Relaxed surfaces of Mo2MnB2 (P4/mbm)

Miller indices refer to the conventional cell with roughly a = 5.8 Å, c = 3.2 Å. A slab's termination, or an adsorbate's site, needn't be the most stable one. Unless it was free, the lattice is the bulk crystal's, which may come from another functional.

A (201) slab (40 B, 20 Mn and 40 Mo atoms), relaxed in r2SCAN:
100
Lattice="10.3502 0 0 3.8541 9.6343 0 0 0 24.0926" pbc="T T F"
B 5.826 3.157 7.391
B 10.236 4.289 7.398
B 12.928 7.974 7.391
B 6.988 9.106 7.398
Mo 4.805 1.078 7.613
Mo 7.94 4.098 7.611
Mo 11.907 5.895 7.613
Mo 4.692 8.915 7.611
Mn 2.23 1.524 7.679
Mn 7.395 1.534 7.671
Mn 9.332 6.341 7.679
Mn 4.147 6.351 7.671
B 11.726 3.643 8.023
B 5.794 4.779 8.019
B 8.478 8.46 8.023
B 12.896 9.596 8.019
Mo 9.99 2.108 8.134
Mo 3.715 3.736 8.131
Mo 6.742 6.926 8.134
Mo 10.817 8.553 8.131
B 3.897 1.881 9.456
B 8.34 2.97 9.455
B 10.999 6.699 9.456
B 5.092 7.788 9.455
Mo 6.038 2.866 9.644
Mo 13.141 7.683 9.644
Mo 10.058 4.581 9.652
Mo 6.81 9.398 9.652
Mn 0.356 0.283 9.888
Mn 5.541 0.265 9.891
Mn 2.293 5.082 9.891
Mn 7.458 5.1 9.888
Mo 8.129 0.769 10.202
Mo 1.773 2.501 10.2
Mo 4.881 5.586 10.202
Mo 8.876 7.318 10.2
B 9.803 2.386 10.375
B 3.899 3.462 10.367
B 6.555 7.203 10.375
B 11.001 8.279 10.367
B 1.976 0.599 11.572
B 6.432 1.666 11.574
B 9.078 5.416 11.572
B 3.184 6.483 11.574
Mo 4.1 1.572 11.735
Mo 8.128 3.276 11.732
Mo 11.203 6.39 11.735
Mo 4.88 8.093 11.732
Mn 5.533 3.787 12.046
Mn 10.708 3.787 12.046
Mn 7.46 8.604 12.046
Mn 12.635 8.604 12.046
Mo 10.213 1.185 12.358
Mo 2.937 4.299 12.36
Mo 6.965 6.002 12.358
Mo 10.039 9.116 12.36
B 7.881 1.092 12.519
B 1.987 2.158 12.52
B 4.633 5.909 12.519
B 9.089 6.975 12.52
B 4.511 0.371 13.718
B 7.166 4.113 13.726
B 11.613 5.188 13.718
B 3.918 8.93 13.726
Mo 2.19 0.257 13.893
Mo 6.184 1.988 13.89
Mo 9.292 5.074 13.893
Mo 2.936 6.805 13.89
Mn 3.607 2.475 14.205
Mn 8.772 2.493 14.201
Mn 5.524 7.31 14.201
Mn 10.709 7.292 14.205
Mo 11.358 2.993 14.441
Mo 5.027 4.709 14.448
Mo 8.11 7.811 14.441
Mo 12.129 9.526 14.448
B 10.416 0.876 14.637
B 2.725 4.604 14.638
B 7.168 5.693 14.637
B 9.827 9.421 14.638
Mo 4.323 0.649 15.958
Mo 7.35 3.839 15.961
Mo 11.425 5.466 15.958
Mo 4.102 8.656 15.961
B 5.271 2.796 16.074
B 9.689 3.932 16.07
B 12.373 7.613 16.074
B 6.441 8.749 16.07
Mn 1.733 1.233 16.413
Mn 6.918 1.223 16.422
Mn 3.67 6.04 16.422
Mn 8.836 6.05 16.413
Mo 9.508 1.679 16.48
Mo 3.125 3.477 16.481
Mo 6.26 6.496 16.48
Mo 10.227 8.294 16.481
B 11.18 3.285 16.694
B 5.239 4.418 16.702
B 7.932 8.103 16.694
B 12.342 9.235 16.702

A (100) slab (16 B, 8 Mn and 16 Mo atoms), relaxed in r2SCAN with the first 16 atoms held:
40
Lattice="3.158 0 0 0 11.6198 0 0 0 25.547" pbc="T T F"
B 1.579 5.121 10.846
B 1.579 10.931 10.846
Mo 0 0.994 11.228
Mo 0 6.804 11.228
Mo 0 3.891 12.071
Mo 0 9.701 12.071
B 1.579 2.208 12.447
B 1.579 8.018 12.447
Mn 1.579 5.763 13.1
Mn 1.579 11.573 13.1
B 1.579 3.508 13.753
B 1.579 9.318 13.753
Mo 0 1.825 14.129
Mo 0 7.635 14.129
Mo 0 4.722 14.972
Mo 0 10.532 14.972
Mn 1.579 5.748 7.171
Mn 1.579 11.558 7.171
B 1.579 3.457 8.15
B 1.579 9.267 8.15
Mo 0 1.896 8.374
Mo 0 7.706 8.374
Mo 0 4.725 9.15
Mo 0 10.535 9.15
B 1.579 0.636 9.535
B 1.579 6.446 9.535
Mn 1.579 2.856 10.241
Mn 1.579 8.666 10.241
B 1.579 0.595 15.399
B 1.579 6.405 15.399
Mn 1.579 2.85 15.94
Mn 1.579 8.659 15.94
B 1.579 5.123 16.72
B 1.579 10.933 16.72
Mo 0 1.008 17.061
Mo 0 6.818 17.061
Mo 0 3.806 17.734
Mo 0 9.616 17.734
B 1.579 2.306 18.011
B 1.579 8.116 18.011

A (211) slab (48 B, 24 Mn and 48 Mo atoms), relaxed in r2SCAN:
120
Lattice="8.8179 0 0 -3.3929 12.0615 0 0 0 26.6069" pbc="T T F"
Mn 7.105 0.561 7.31
B 3.971 2.884 8.017
B -2.101 8.887 8.049
Mo 2.164 4.22 8.106
Mo 4.88 10.226 8.099
Mn 2.13 1.582 8.207
B 7.078 4.337 8.164
Mn 4.851 7.579 8.226
B 0.946 10.346 8.165
Mo 4.552 0.554 8.345
B 2.612 10.787 8.331
Mo -1.534 6.597 8.366
B 0.273 0.242 8.522
Mo -0.338 2.529 8.5
B -0.089 4.764 8.454
Mo 2.334 8.551 8.501
B 3.012 6.261 8.614
Mo 4.91 4.938 8.699
Mo -1.206 10.966 8.685
Mn 5.972 2.613 9.043
Mn -0.152 8.681 9.163
Mo 1.001 6.324 9.859
Mo 7.104 0.274 9.955
B 2.955 5.042 9.993
B 5.656 11.075 9.982
B 3.202 0.438 10.11
B 5.917 6.473 10.114
Mo 3.51 2.761 10.253
Mn 1.041 3.713 10.293
Mo 6.201 8.789 10.265
Mn 3.726 9.735 10.274
Mo 7.353 4.624 10.42
Mo 1.247 10.659 10.414
B 4.929 0.927 10.511
B -1.176 6.965 10.515
Mo 1.017 1.066 10.647
B 7.895 2.39 10.626
B 1.794 8.429 10.625
Mo 3.731 7.097 10.665
Mn 4.86 4.77 11.277
Mn -1.251 10.805 11.276
Mo 5.984 2.463 11.924
Mo -0.124 8.499 11.926
B 7.91 1.142 11.959
B 1.794 7.169 11.95
B 2.078 2.608 12.07
B 4.783 8.645 12.081
Mo 2.377 4.922 12.241
Mo 5.088 10.948 12.241
Mn -0.107 5.868 12.289
Mn 2.601 11.899 12.306
Mo 3.501 0.768 12.379
Mo 6.215 6.799 12.378
B 3.801 3.091 12.525
B -2.306 9.124 12.53
B 6.787 4.556 12.645
B 0.681 10.587 12.638
Mo -0.101 3.219 12.663
Mo 2.607 9.249 12.665
Mn 1.018 0.91 13.3
Mn 3.727 6.946 13.307
Mo 4.846 4.637 13.944
Mo -1.255 10.669 13.942
B 6.776 3.3 13.961
B 0.671 9.331 13.969
B 0.944 4.765 14.082
B 3.658 10.793 14.077
Mo 7.348 1.056 14.229
Mo 1.243 7.088 14.228
Mn 4.851 1.988 14.317
Mn -1.249 8.019 14.301
Mo 2.368 2.934 14.366
Mo 5.082 8.969 14.366
B 2.667 5.248 14.537
B 5.387 11.272 14.526
B 5.653 6.713 14.648
B 2.951 0.687 14.656
Mo -1.239 5.393 14.683
Mo 1.476 11.419 14.681
Mn -0.115 3.086 15.33
Mn 2.603 9.113 15.331
Mo 1.014 0.76 15.942
B 5.668 5.466 15.981
Mo 3.728 6.789 15.96
B -0.442 11.489 15.982
B 5.921 0.891 16.091
B -0.184 6.929 16.096
Mo 6.21 3.232 16.187
Mo 0.104 9.259 16.193
Mn 3.704 4.143 16.313
Mn -2.374 10.183 16.333
Mo 3.969 11.128 16.342
Mo 1.235 5.095 16.353
B 7.646 1.383 16.493
B 1.543 7.418 16.497
B 1.79 2.815 16.613
B 4.514 8.842 16.625
Mo 3.744 1.532 16.747
Mo 6.459 7.582 16.652
Mn 1.504 11.236 17.444
Mn -1.228 5.244 17.564
Mo -0.166 2.918 17.907
Mo 2.558 8.951 17.921
B 1.732 1.595 17.993
Mo 5.082 5.327 18.107
B 4.472 7.613 18.085
Mo -0.982 11.366 18.105
Mo 6.278 1.26 18.24
B 4.833 3.092 18.152
Mo 0.193 7.302 18.262
B -1.261 9.13 18.275
Mn 8.712 0.277 18.381
B 6.485 3.519 18.443
Mn 2.614 6.274 18.4
B 0.405 9.571 18.441
Mo 2.58 3.637 18.501
Mo 5.29 9.691 18.508
B 0.773 4.972 18.589
B 3.453 11.031 18.559
Mn 6.458 7.294 19.297

A (110) slab (16 B, 8 Mn and 16 Mo atoms, net moment 0.9 μB), relaxed in r2SCAN with the first 18 atoms held:
40
Lattice="3.158 0 0 0 8.2331 0 0 0 30.4427" pbc="T T F"
Mn 1.579 0 11.982
Mn 1.579 4.117 11.982
Mo 0 2.058 12.574
B 1.579 6.175 13.11
B 1.579 1.136 14.032
B 1.579 2.981 14.032
Mo 0 4.717 14.032
Mo 0 7.633 14.032
B 1.579 6.175 14.953
Mo 0 2.058 15.49
Mn 1.579 0 16.082
Mn 1.579 4.117 16.082
Mo 0 6.175 16.674
B 1.579 2.058 17.21
Mo 0 0.601 18.132
Mo 0 3.516 18.132
B 1.579 5.252 18.132
B 1.579 7.097 18.132
Mo 0 2.058 7.425
Mn 1.579 4.132 7.753
Mn 1.579 8.218 7.753
Mo 0 6.175 8.572
B 1.579 2.058 9.016
Mo 0 0.599 9.938
Mo 0 3.518 9.938
B 1.579 5.258 9.916
B 1.579 7.091 9.916
B 1.579 2.058 10.84
Mo 0 6.175 11.412
B 1.579 2.058 19.048
Mo 0 6.175 19.585
Mn 1.579 0.002 20.178
Mn 1.579 4.115 20.178
Mo 0 2.058 20.832
B 1.579 6.175 21.216
B 1.579 1.128 22.119
B 1.579 2.988 22.119
Mo 0 4.726 22.223
Mo 0 7.624 22.223
B 1.579 6.175 22.932

A (210) slab (32 B, 16 Mn and 32 Mo atoms), relaxed in r2SCAN:
80
Lattice="3.158 0 0 0 26.0247 0 0 0 24.9562" pbc="T T F"
Mn 1.579 0.071 7.14
B 1.579 2.325 7.847
B 1.579 5.574 7.831
B 1.579 18.578 7.824
B 1.579 15.358 7.912
Mo 0 3.961 8.129
Mo 0 16.961 8.136
Mn 1.579 9.124 8.435
Mn 1.579 22.124 8.408
Mo 0 24.335 8.571
Mo 0 6.861 8.695
Mo 0 11.278 8.662
Mo 0 19.868 8.682
Mo 0 1.235 9.046
Mo 0 14.23 9.021
B 1.579 2.895 9.513
B 1.579 15.914 9.548
B 1.579 12.578 9.573
B 1.579 25.594 9.582
Mn 1.579 5.179 9.941
Mn 1.579 18.191 9.936
B 1.579 23.853 10.133
B 1.579 10.845 10.167
B 1.579 7.523 10.271
B 1.579 20.523 10.254
Mo 0 9.2 10.71
Mo 0 22.196 10.682
Mo 0 3.423 11.11
Mo 0 16.425 11.11
Mn 1.579 1.28 11.184
Mn 1.579 14.289 11.171
Mo 0 12.179 11.319
Mo 0 25.177 11.292
Mo 0 6.427 11.636
Mo 0 19.428 11.632
B 1.579 8.104 12.024
B 1.579 21.117 12.003
B 1.579 4.778 12.189
B 1.579 17.792 12.182
Mn 1.579 10.403 12.491
Mn 1.579 23.404 12.465
B 1.579 3.004 12.767
B 1.579 16.015 12.774
B 1.579 25.703 12.932
B 1.579 12.69 12.953
Mo 0 1.355 13.321
Mo 0 14.379 13.324
Mo 0 21.628 13.637
Mo 0 8.63 13.664
Mo 0 4.359 13.846
Mn 1.579 6.502 13.772
Mo 0 17.382 13.846
Mn 1.579 19.518 13.786
Mo 0 24.607 14.246
Mo 0 11.611 14.274
B 1.579 0.259 14.685
B 1.579 13.284 14.702
B 1.579 9.953 14.823
B 1.579 22.962 14.789
Mn 1.579 2.604 15.015
Mn 1.579 15.616 15.02
B 1.579 4.888 15.443
B 1.579 8.213 15.374
B 1.579 17.893 15.408
B 1.579 21.229 15.383
Mo 0 6.547 15.91
Mo 0 19.577 15.935
Mo 0 0.921 16.261
Mo 0 13.939 16.274
Mo 0 22.529 16.294
Mo 0 9.472 16.385
Mn 1.579 11.682 16.549
Mn 1.579 24.683 16.521
Mo 0 3.821 16.827
Mo 0 16.846 16.82
B 1.579 18.449 17.044
B 1.579 2.209 17.125
B 1.579 5.457 17.109
B 1.579 15.229 17.132
Mn 1.579 7.712 17.816

A (221) slab (48 B, 24 Mn and 48 Mo atoms, net moment 3.2 μB), relaxed in r2SCAN:
120
Lattice="8.2331 0 0 0 15.0599 0 0 0 25.0707" pbc="T T F"
B 6.175 14.839 7.396
Mo 4.747 1.601 7.577
Mo 7.603 1.601 7.577
B 6.175 3.219 7.611
Mo 2.058 4.881 8.075
Mo 6.175 12.538 8.052
B 1.184 2.825 8.212
B 2.933 2.825 8.212
Mn 4.147 6.698 8.15
Mn 8.203 6.698 8.15
Mn 0.016 14.193 8.172
Mn 4.101 14.193 8.172
B 5.317 10.447 8.318
B 7.033 10.447 8.318
Mo 2.058 0.799 8.709
Mo 6.175 8.351 8.756
B 2.058 9.962 9.045
B 2.058 13.536 9.045
B 6.175 2.34 9.148
Mo 4.706 4.168 9.05
Mo 7.643 4.168 9.05
B 6.175 6.025 9.132
Mo 0.574 11.721 9.122
Mo 3.542 11.721 9.122
Mo 2.058 7.625 9.623
Mo 6.175 0.094 9.653
Mn 0.071 9.254 9.704
Mn 4.046 9.254 9.704
Mn 4.122 1.735 9.998
Mn 8.228 1.735 9.998
B 1.145 5.512 9.979
B 2.972 5.512 9.979
B 5.252 13.039 10
B 7.098 13.039 10
Mo 2.058 3.371 10.383
Mo 6.175 10.913 10.394
B 6.175 5.025 10.691
B 2.058 12.556 10.688
Mo 4.721 6.819 10.818
Mo 7.629 6.819 10.818
Mo 0.604 14.35 10.822
Mo 3.513 14.35 10.822
B 2.058 1.137 10.936
B 6.175 8.665 10.904
Mo 6.175 2.761 11.349
Mo 2.058 10.277 11.307
B 1.136 8.159 11.631
B 2.98 8.159 11.631
B 5.246 0.619 11.715
B 7.104 0.619 11.715
Mn 4.126 4.391 11.656
Mn 8.224 4.391 11.656
Mn 0.014 11.914 11.655
Mn 4.102 11.914 11.655
Mo 2.058 6.041 12.041
Mo 6.175 13.556 12.062
B 2.058 0.124 12.436
B 6.175 7.652 12.423
Mo 4.702 9.472 12.476
Mo 7.648 9.472 12.476
Mo 0.585 1.956 12.594
Mo 3.531 1.956 12.594
B 2.058 3.777 12.647
B 6.175 11.304 12.635
Mo 6.175 5.387 13.03
Mo 2.058 12.932 13.009
B 5.253 3.269 13.44
B 7.097 3.269 13.44
Mn 0.009 7.038 13.414
Mn 4.107 7.038 13.414
B 1.129 10.81 13.356
B 2.987 10.81 13.356
Mn 4.131 14.574 13.416
Mn 8.219 14.574 13.416
Mo 2.058 8.667 13.722
Mo 6.175 1.152 13.763
B 6.175 10.292 14.135
B 2.058 2.763 14.167
Mo 4.72 12.138 14.249
Mo 7.629 12.138 14.249
Mo 0.604 4.609 14.253
Mo 3.512 4.609 14.253
B 2.058 6.403 14.379
B 6.175 13.932 14.383
Mo 2.058 0.515 14.677
Mo 6.175 8.058 14.688
B 5.261 5.916 15.091
B 7.088 5.916 15.091
Mn 0.005 9.693 15.072
Mn 4.111 9.693 15.072
B 1.135 13.45 15.071
B 2.981 13.45 15.071
Mn 4.187 2.174 15.366
Mn 8.162 2.174 15.366
Mo 6.175 3.803 15.447
Mo 2.058 11.334 15.417
B 2.058 5.404 15.939
B 2.058 9.088 15.923
Mo 4.691 14.768 15.949
Mo 7.659 14.768 15.949
B 6.175 1.466 16.026
Mo 0.59 7.261 16.02
Mo 3.527 7.261 16.02
B 6.175 12.953 16.026
Mo 2.058 3.078 16.315
Mo 6.175 10.63 16.361
B 1.201 0.981 16.753
B 2.916 0.981 16.753
Mn 0.03 4.731 16.921
Mn 4.087 4.731 16.921
B 5.3 8.604 16.859
B 7.049 8.604 16.859
Mn 4.133 12.295 16.899
Mn 8.217 12.295 16.899
Mo 6.175 6.548 16.996
Mo 2.058 13.95 17.018
B 2.058 8.209 17.46
Mo 0.63 9.827 17.494
Mo 3.486 9.827 17.494
B 2.058 11.649 17.674

A (310) slab (24 B, 12 Mn and 24 Mo atoms), relaxed in r2SCAN:
60
Lattice="3.158 0 0 0 18.3948 0 0 0 24.7676" pbc="T T F"
Mo 0 4.045 7.521
B 1.579 16.589 7.542
Mn 1.579 1.848 7.606
Mo 0 7.047 7.643
Mn 1.579 11.028 7.649
B 1.579 8.592 7.867
B 1.579 13.358 8.015
Mo 0 15.028 8.072
Mo 0 17.998 8.197
B 1.579 5.477 8.262
B 1.579 3.796 9.064
Mo 0 9.445 9.25
Mo 0 12.445 9.361
B 1.579 14.165 9.589
B 1.579 0.493 9.653
Mn 1.579 7.342 9.673
Mn 1.579 16.505 9.681
Mo 0 2.222 9.844
Mo 0 5.265 10.035
B 1.579 10.909 10.176
B 1.579 9.273 10.984
Mo 0 14.933 11.096
Mo 0 18.006 11.172
B 1.579 1.323 11.301
Mn 1.579 3.649 11.42
Mn 1.579 12.83 11.491
B 1.579 6.014 11.552
Mo 0 7.727 11.762
Mo 0 10.734 11.895
B 1.579 16.442 11.965
B 1.579 14.776 12.802
Mo 0 2.088 12.872
Mo 0 5.096 13.006
B 1.579 6.809 13.215
Mn 1.579 9.174 13.347
Mn 1.579 18.388 13.276
B 1.579 11.5 13.466
Mo 0 13.212 13.595
Mo 0 16.284 13.671
B 1.579 3.549 13.783
B 1.579 1.914 14.591
Mo 0 7.558 14.733
Mo 0 10.601 14.923
Mn 1.579 5.48 15.095
B 1.579 12.33 15.114
Mn 1.579 14.712 15.086
B 1.579 17.052 15.178
Mo 0 0.377 15.406
Mo 0 3.378 15.517
B 1.579 9.027 15.703
B 1.579 7.346 16.506
Mo 0 13.22 16.57
Mo 0 16.19 16.695
B 1.579 17.859 16.752
B 1.579 4.231 16.9
Mn 1.579 1.795 17.118
Mo 0 5.776 17.124
Mo 0 8.778 17.246
Mn 1.579 10.976 17.161
B 1.579 14.629 17.225

A (301) slab (56 B, 28 Mn and 56 Mo atoms), relaxed in r2SCAN:
140
Lattice="11.6198 0 0 5.7864 11.1135 0 0 0 26.1364" pbc="T T F"
Mn 11.731 1.515 7.194
Mo 15.622 10.637 7.531
Mo 9.786 10.618 7.562
B 5.119 8.635 7.662
B 10.92 8.628 7.668
B 8.165 0.845 8.014
B 2.313 0.883 7.957
Mn 8.725 8.319 8.026
Mn 14.526 8.334 8.027
Mo 6.787 10.192 8.133
Mo 12.569 10.212 8.143
Mo 4.715 6.45 8.315
Mo 10.534 6.448 8.321
B 3.601 4.424 8.477
B 9.418 4.433 8.47
B 6.501 7.903 8.458
B 12.306 7.917 8.479
Mn 11.604 4.026 8.79
Mn 5.788 4.052 8.814
Mo 7.735 5.964 8.946
Mo 13.547 5.97 8.946
Mo 3.882 2.158 9.024
Mo 9.7 2.159 8.99
B 5.177 0.194 9.247
B 10.998 0.182 9.252
B 2.231 3.736 9.315
B 8.045 3.727 9.3
Mo 1.08 1.718 9.696
Mo 6.866 1.694 9.654
Mn 8.719 10.885 9.799
Mn 14.53 10.881 9.819
Mo 4.779 9.041 9.887
Mo 10.589 9.04 9.894
B 9.368 7.082 10.07
B 15.181 7.087 10.072
B 6.458 10.595 10.323
B 12.255 10.597 10.328
Mo 7.668 8.596 10.542
Mo 13.473 8.599 10.537
Mn 5.817 6.719 10.586
Mn 11.626 6.714 10.589
Mo 3.945 4.84 10.698
Mo 9.758 4.831 10.689
B 5.164 2.873 10.842
B 10.976 2.865 10.84
B 8.071 6.387 11.147
B 13.88 6.391 11.148
Mo 6.862 4.398 11.329
Mo 12.667 4.401 11.33
Mn 2.917 2.522 11.38
Mn 8.714 2.511 11.369
Mo 4.793 0.645 11.471
Mo 10.611 0.647 11.474
B 9.357 9.757 11.695
B 15.168 9.755 11.7
B 6.481 2.193 11.926
B 12.289 2.197 11.946
Mo 1.893 0.204 12.201
Mo 7.7 0.202 12.194
Mo 3.934 7.532 12.315
Mo 9.745 7.53 12.312
Mn 5.819 9.424 12.259
Mn 11.628 9.42 12.258
B 5.177 5.552 12.519
B 10.986 5.551 12.518
B 8.065 9.075 12.797
B 13.873 9.073 12.798
Mo 6.847 7.103 13.026
Mo 12.661 7.102 13.026
Mo 4.797 3.32 13.11
Mo 10.603 3.321 13.111
Mn 2.916 5.212 13.072
Mn 8.728 5.211 13.065
B 3.579 1.348 13.339
B 9.39 1.35 13.338
B 6.466 4.871 13.618
B 12.277 4.872 13.618
Mo 1.898 2.893 13.825
Mo 7.71 2.891 13.821
Mn 5.824 0.999 13.878
Mn 11.636 1.003 13.878
Mo 9.75 10.219 13.936
Mo 15.563 10.221 13.942
B 5.162 8.23 14.21
B 10.974 8.226 14.191
B 2.287 0.667 14.442
B 8.095 0.668 14.436
Mo 6.851 9.778 14.665
Mo 12.652 9.776 14.663
Mo 4.781 6.025 14.807
Mo 10.596 6.022 14.806
Mn 8.727 7.901 14.757
Mn 14.549 7.912 14.768
B 3.572 4.036 14.989
B 9.383 4.032 14.989
B 6.479 7.55 15.295
B 12.287 7.557 15.297
Mo 7.698 5.583 15.439
Mo 13.505 5.592 15.448
Mn 11.637 3.709 15.547
Mo 3.976 1.827 15.594
Mo 9.79 1.824 15.599
Mn 5.827 3.704 15.551
B 10.972 10.941 15.813
B 16.795 10.94 15.809
B 2.275 3.341 16.067
B 8.082 3.336 16.064
Mo 1.054 1.383 16.243
Mo 6.864 1.382 16.25
Mn 8.711 10.651 16.337
Mn 14.519 10.656 16.317
Mo 10.564 8.705 16.44
Mo 4.777 8.729 16.483
B 3.599 6.696 16.835
B 9.412 6.687 16.821
B 6.467 10.229 16.89
B 12.266 10.241 16.884
Mo 7.762 8.265 17.113
Mo 13.563 8.264 17.146
Mo 3.908 4.459 17.19
Mo 9.716 4.453 17.19
Mn 5.855 6.371 17.323
Mn 11.659 6.397 17.347
B 5.142 2.52 17.679
B 10.958 2.507 17.658
B 8.043 5.999 17.659
B 13.845 5.99 17.666
Mo 6.928 3.973 17.821
Mo 12.729 3.975 17.816
Mo 4.856 0.23 18.003
Mo 10.694 0.211 17.994
Mn 2.919 2.104 18.111
Mn 8.738 2.089 18.109
B 15.098 9.578 18.123
B 9.33 9.54 18.18
B 6.524 1.788 18.475
B 12.343 1.795 18.469
Mo 7.644 10.919 18.574
Mo 13.427 10.899 18.606
Mn 11.532 8.908 18.942

A (111) slab (40 B, 20 Mn and 40 Mo atoms), relaxed in r2SCAN with the first 40 atoms held:
100
Lattice="8.2331 0 0 0 10.3502 0 0 0 26.8882" pbc="T T F"
Mo 4.717 2.23 11.404
Mo 7.633 2.23 11.404
Mn 0 4.818 11.404
Mn 4.117 4.818 11.404
Mo 0.601 7.405 11.404
Mo 3.516 7.405 11.404
Mn 0 9.993 11.404
Mn 4.117 9.993 11.404
B 6.175 3.923 12.093
B 2.058 9.099 12.093
Mo 2.058 1.075 12.294
Mo 6.175 6.25 12.294
B 1.136 3.194 12.655
B 2.981 3.194 12.655
B 5.252 8.369 12.655
B 7.097 8.369 12.655
Mo 6.175 0.137 13.016
Mo 2.058 5.312 13.016
B 6.175 2.464 13.217
B 2.058 7.639 13.217
Mn 0 1.57 13.906
Mn 4.117 1.57 13.906
Mo 4.717 4.157 13.906
Mo 7.633 4.157 13.906
Mn 0 6.745 13.906
Mn 4.117 6.745 13.906
Mo 0.601 9.332 13.906
Mo 3.516 9.332 13.906
B 2.058 0.675 14.595
B 6.175 5.851 14.595
Mo 2.058 3.002 14.796
Mo 6.175 8.177 14.796
B 1.136 5.121 15.157
B 2.981 5.121 15.157
B 5.252 10.296 15.157
B 7.097 10.296 15.157
Mo 6.175 2.064 15.518
Mo 2.058 7.239 15.518
B 6.175 4.391 15.719
B 2.058 9.566 15.719
Mo 6.175 2.491 7.488
Mo 2.058 7.666 7.488
B 5.307 4.501 7.778
B 7.042 4.501 7.778
B 1.191 9.676 7.778
B 2.926 9.676 7.778
Mo 2.058 1.414 8.163
Mo 6.175 6.589 8.163
B 2.058 3.793 8.31
B 6.175 8.968 8.31
Mn 0.045 2.959 8.775
Mn 4.072 2.959 8.775
Mn 4.161 8.135 8.775
Mn 8.188 8.135 8.775
Mo 4.707 0.307 8.921
Mo 7.642 0.307 8.921
Mo 0.591 5.482 8.921
Mo 3.526 5.482 8.921
B 6.175 2.007 9.591
B 2.058 7.182 9.591
Mo 6.175 4.303 9.879
Mo 2.058 9.478 9.879
B 1.134 1.281 10.167
B 2.983 1.281 10.167
B 5.25 6.456 10.167
B 7.099 6.456 10.167
Mo 2.058 3.389 10.561
Mo 6.175 8.564 10.561
B 6.175 0.548 10.718
B 2.058 5.723 10.718
Mo 0.591 0.91 16.409
Mo 3.526 0.91 16.409
Mn 0.004 3.49 16.405
Mn 4.113 3.49 16.405
Mo 4.707 6.085 16.409
Mo 7.642 6.085 16.409
Mn 4.12 8.665 16.405
Mn 8.229 8.665 16.405
B 2.058 2.536 17.06
B 6.175 7.711 17.06
Mo 2.058 4.926 17.264
Mo 6.175 10.101 17.264
B 5.286 1.889 17.719
B 7.064 1.889 17.719
B 1.169 7.064 17.719
B 2.947 7.064 17.719
Mo 6.175 3.97 17.948
Mo 2.058 9.145 17.948
B 2.058 1.083 18.357
B 6.175 6.258 18.357
Mo 0.639 2.838 18.741
Mo 3.478 2.838 18.741
Mo 4.756 8.014 18.741
Mo 7.594 8.014 18.741
Mn 4.196 0.249 19.025
Mn 8.153 0.249 19.025
Mn 0.08 5.424 19.025
Mn 4.037 5.424 19.025
B 2.058 4.317 19.435
B 6.175 9.492 19.435
